Relaxed surfaces of Gd2Zr2O7 (Fd-3m)

Miller indices refer to the conventional cell with roughly a = 10.6 Å. A slab's termination, or an adsorbate's site, needn't be the most stable one. Unless it was free, the lattice is the bulk crystal's, which may come from another functional.

A (211) slab (20 Gd, 70 O and 20 Zr atoms), relaxed in r2SCAN with the first 38 atoms held:
110
Lattice="7.4758 0 0 0 18.3118 0 0 0 26.1703" pbc="T T F"
O 1.869 0.536 11.248
O 1.869 14.27 11.248
O 4.016 2.062 11.846
O 7.198 2.062 11.846
O 4.016 6.64 11.846
O 7.198 6.64 11.846
Zr 0 0 12.006
Zr 3.738 0 12.006
Gd 0 9.156 12.006
Gd 3.738 9.156 12.006
O 0.278 11.672 12.167
O 3.46 11.672 12.167
O 0.278 16.25 12.167
O 3.46 16.25 12.167
O 5.607 4.042 12.764
O 5.607 17.776 12.764
O 1.869 3.815 13.085
Gd 1.869 6.104 13.085
Zr 5.607 6.104 13.085
O 1.869 8.393 13.085
Zr 1.869 15.26 13.085
Gd 5.607 15.26 13.085
O 5.607 8.166 13.406
O 5.607 12.744 13.406
O 0.278 0.536 14.004
O 3.46 0.536 14.004
O 0.278 14.27 14.004
O 3.46 14.27 14.004
Gd 0 3.052 14.164
Gd 3.738 3.052 14.164
Zr 0 12.208 14.164
Zr 3.738 12.208 14.164
O 4.016 5.568 14.325
O 7.198 5.568 14.325
O 4.016 10.146 14.325
O 7.198 10.146 14.325
O 1.869 11.672 14.922
O 1.869 16.25 14.922
O 6.288 1.049 7.612
O 3.686 9.3 7.601
O 0.849 10.351 7.59
O 0.168 5.213 7.715
Zr 7.325 11.891 7.807
Gd 7.406 3.153 7.867
O 5.684 15.896 8.497
O 2.146 6.842 8.584
O 1.66 2.159 8.732
Zr 2.124 8.9 8.674
O 5.811 11.29 8.683
Zr 5.704 17.862 8.688
Gd 5.459 8.899 8.888
O 1.952 16.11 8.953
Gd 1.884 0.037 9.102
O 5.523 6.557 9.177
O 0.515 12.966 9.307
Zr 0.173 6.172 9.468
O 0.137 8.266 9.525
O 3.601 12.879 9.769
O 4.088 18.101 9.849
O 7.095 3.877 9.899
Zr 3.637 6.174 9.867
Gd 3.721 15.074 9.911
O 7.238 17.764 9.936
O 4.052 4.095 10.035
O 3.624 8.328 10.003
Gd 0.122 15.26 9.976
O 1.876 10.187 10.437
O 1.787 5.4 10.71
Gd 1.919 3.193 10.844
Zr 1.968 12.149 10.775
Zr 5.556 3.19 11.05
O 5.61 9.922 11.038
Gd 5.483 12.143 10.956
O 5.692 14.463 10.996
O 5.61 2.286 15.132
Zr 5.556 9.017 15.121
Gd 5.483 0.065 15.215
O 5.692 16.057 15.174
Gd 1.919 9.014 15.327
Zr 1.968 0.059 15.395
O 1.787 6.808 15.46
O 1.876 2.021 15.734
O 4.053 8.112 16.135
O 3.625 3.879 16.167
O 7.238 12.756 16.234
Gd 0.122 15.259 16.194
Zr 3.637 6.034 16.303
O 7.095 8.331 16.271
O 4.088 12.42 16.321
Gd 3.721 15.446 16.258
O 3.6 17.641 16.401
O 0.137 3.942 16.645
Zr 0.173 6.035 16.702
O 0.514 17.553 16.863
O 5.523 5.651 16.993
Gd 1.883 12.171 17.068
O 1.952 14.41 17.217
Gd 5.46 3.309 17.283
O 1.659 10.048 17.438
O 5.811 0.918 17.488
Zr 2.124 3.308 17.496
Zr 5.703 12.658 17.483
O 2.146 5.366 17.587
O 5.684 14.624 17.674
Gd 7.405 9.055 18.303
Zr 7.325 0.316 18.363
O 0.168 6.994 18.455
O 0.849 1.856 18.581
O 3.686 2.908 18.57
O 6.287 11.159 18.558

A (111) slab (32 Gd, 112 O and 32 Zr atoms), relaxed in r2SCAN with the first 76 atoms held:
176
Lattice="14.9515 0 0 -7.4758 12.9484 0 0 0 27.5879" pbc="T T F"
Zr 0 0 11.732
Zr 3.738 0 11.732
Zr 7.476 0 11.732
Zr 11.214 0 11.732
Zr -1.869 3.237 11.732
Gd 1.869 3.237 11.732
Zr 5.607 3.237 11.732
Gd 9.345 3.237 11.732
Zr -3.738 6.474 11.732
Zr 0 6.474 11.732
Zr 3.738 6.474 11.732
Zr 7.476 6.474 11.732
Zr -5.607 9.711 11.732
Gd -1.869 9.711 11.732
Zr 1.869 9.711 11.732
Gd 5.607 9.711 11.732
O -0.278 1.998 12.268
O 4.016 1.998 12.268
O 7.198 1.998 12.268
O 11.492 1.998 12.268
O 1.869 5.716 12.268
O 9.345 5.716 12.268
O -4.016 8.472 12.268
O 0.278 8.472 12.268
O 3.46 8.472 12.268
O 7.754 8.472 12.268
O -1.869 12.19 12.268
O 5.607 12.19 12.268
O -1.869 3.558 13.794
O 5.607 3.558 13.794
O -3.46 6.314 13.794
O -0.278 6.314 13.794
O 4.016 6.314 13.794
O 7.198 6.314 13.794
O -5.607 10.032 13.794
O 1.869 10.032 13.794
O -7.198 12.788 13.794
O -4.016 12.788 13.794
O 0.278 12.788 13.794
O 3.46 12.788 13.794
O 1.869 3.237 14.021
O 9.345 3.237 14.021
O -1.869 9.711 14.021
O 5.607 9.711 14.021
Gd 0 2.158 14.784
Gd 3.738 2.158 14.784
Gd 7.476 2.158 14.784
Gd 11.214 2.158 14.784
Zr -1.869 5.395 14.784
Gd 1.869 5.395 14.784
Zr 5.607 5.395 14.784
Gd 9.345 5.395 14.784
Gd -3.738 8.632 14.784
Gd 0 8.632 14.784
Gd 3.738 8.632 14.784
Gd 7.476 8.632 14.784
Zr -5.607 11.869 14.784
Gd -1.869 11.869 14.784
Zr 1.869 11.869 14.784
Gd 5.607 11.869 14.784
O 5.607 1.079 15.547
O 13.083 1.079 15.547
O 1.869 7.553 15.547
O 9.345 7.553 15.547
O 1.869 0.758 15.774
O 9.345 0.758 15.774
O -0.278 4.477 15.774
O 4.016 4.477 15.774
O 7.198 4.477 15.774
O 11.492 4.477 15.774
O -1.869 7.232 15.774
O 5.607 7.232 15.774
O -4.016 10.951 15.774
O 0.278 10.951 15.774
O 3.46 10.951 15.774
O 7.754 10.951 15.774
O -0.148 2.11 7.791
O 3.858 2.088 7.762
O 7.353 2.088 7.762
O 11.358 2.11 7.794
O 1.836 5.547 7.791
O 9.374 5.547 7.792
O -3.855 8.531 7.792
O 0.114 8.531 7.794
O -1.87 12.01 7.762
O -1.871 5.397 8.148
O 5.605 5.385 8.104
O -5.599 11.875 8.104
O 1.859 11.875 8.105
Zr 5.606 1.08 8.427
Zr 9.604 7.403 8.55
Zr 13.082 1.382 8.551
Zr 1.606 7.403 8.551
Gd 1.988 1.113 8.689
Gd 9.223 1.113 8.689
Gd 3.768 4.196 8.689
Gd 7.443 4.196 8.689
Gd 0.016 4.307 8.691
Gd 11.195 4.307 8.691
Gd -1.87 7.574 8.691
Gd -3.65 10.879 8.689
Gd -0.09 10.879 8.689
Gd 5.606 7.334 9.022
Gd 3.547 10.9 9.022
Gd 7.665 10.901 9.022
O 5.608 9.711 9.217
O 11.694 0.031 9.632
O 14.472 0.033 9.632
O 1.884 3.228 9.561
O 9.328 3.228 9.561
O 3.469 6.873 9.632
O 7.742 6.873 9.632
O 2.082 9.28 9.632
O 9.132 9.281 9.632
O -1.87 9.731 9.561
O 4.093 0.205 9.699
O 7.119 0.206 9.699
O 5.607 2.828 9.699
O 13.083 2.922 9.705
O 0.273 6.631 9.705
O 10.937 6.634 9.706
O 1.84 0.693 11.154
O 9.374 0.693 11.153
O -0.29 4.484 11.206
O 4.057 4.534 11.154
O 7.155 4.534 11.154
O 11.503 4.484 11.205
O -1.869 7.219 11.205
O -4.087 10.959 11.154
O 0.349 10.958 11.153
O 5.607 7.26 11.265
O 3.483 10.937 11.266
O 7.73 10.937 11.265
O 0.087 2.215 17.109
O 3.663 2.201 17.099
O 7.552 2.201 17.099
O 11.127 2.216 17.109
O 1.863 5.291 17.109
O 9.351 5.291 17.109
O -3.645 8.678 17.109
O -0.093 8.679 17.109
O -1.868 11.782 17.099
O 4.066 8.821 17.523
O 7.149 8.821 17.521
O 5.607 11.491 17.523
Gd 5.608 1.078 17.718
Zr 1.908 1.218 17.794
Zr 9.306 1.218 17.794
Gd 13.083 1.197 17.76
Zr 3.637 4.212 17.794
Zr 7.577 4.213 17.794
Zr 0.103 4.257 17.783
Zr 11.111 4.258 17.783
Zr 5.607 7.393 17.765
Gd 1.767 7.494 17.76
Gd 9.445 7.495 17.76
Zr -1.87 7.672 17.783
Zr -3.598 10.754 17.794
Zr -0.14 10.754 17.794
Zr 3.599 10.871 17.765
Zr 7.615 10.871 17.765
O -1.868 3.618 18.33
O 5.607 3.645 18.326
O -3.407 6.283 18.331
O -0.33 6.283 18.33
O -4.091 12.744 18.326
O 0.354 12.744 18.326
O 4.066 6.19 18.36
O 7.148 6.191 18.36
O -5.525 10.136 18.36
O 1.788 10.136 18.361
O -7.066 12.806 18.36
O 3.329 12.806 18.361
O 1.879 3.231 18.671
O 9.335 3.232 18.671
O -1.869 9.722 18.671
